Relaxed surfaces of K4SnO (F-43m)

Miller indices refer to the conventional cell with roughly a = 14.9 Å. A slab's termination, or an adsorbate's site, needn't be the most stable one. Unless it was free, the lattice is the bulk crystal's, which may come from another functional.

A (311) slab (32 K, 8 O and 8 Sn atoms, net moment 0.2 μB), relaxed in RPBE with the first 20 atoms held:
48
Lattice="10.9495 0 0 -5.4748 18.1577 0 0 0 23.7659" pbc="T T F"
K 5.475 12.922 10.514
K -1.992 8.102 10.75
K 1.992 8.102 10.75
Sn 5.475 5.862 10.873
O 0 13.207 11.016
K 3.556 0.085 11.25
K 7.393 0.085 11.25
K 2.266 3.985 11.317
K 8.683 3.985 11.317
K -1.992 11.706 12.449
K 1.992 11.706 12.449
K 5.475 9.41 12.647
K 0 15.35 12.886
Sn -3.966 15.311 12.969
Sn 3.966 15.311 12.969
K 0 0.568 13.25
O 5.475 -0.001 13.349
O 2.739 9.079 13.351
O 8.211 9.079 13.351
K 5.475 2.852 13.72
K 0 6.918 7.723
K 2.436 1.304 7.852
K 8.514 1.304 7.852
K 0 17.411 7.864
K 5.475 8.563 8.036
Sn 3.881 5.151 8.311
Sn 7.068 5.151 8.311
O -2.446 17.207 8.912
O 2.446 17.207 8.912
K 0 11.193 9.046
K 5.475 16.841 9.306
Sn 5.475 2.931 9.371
O 0 8.71 9.401
K -2.005 14.706 9.661
K 2.005 14.706 9.661
O 5.475 5.305 12.854
K 0 8.571 13.93
K 3.453 6.609 14.1
K 7.497 6.609 14.1
Sn 5.475 13.104 14.42
K -1.906 17.921 15.088
K 1.906 17.921 15.088
Sn 5.475 15.925 15.535
K 3.135 10.074 15.655
K 7.815 10.074 15.655
K 0 4.068 16.004
K -2.505 14.099 16.669
K 2.505 14.099 16.669
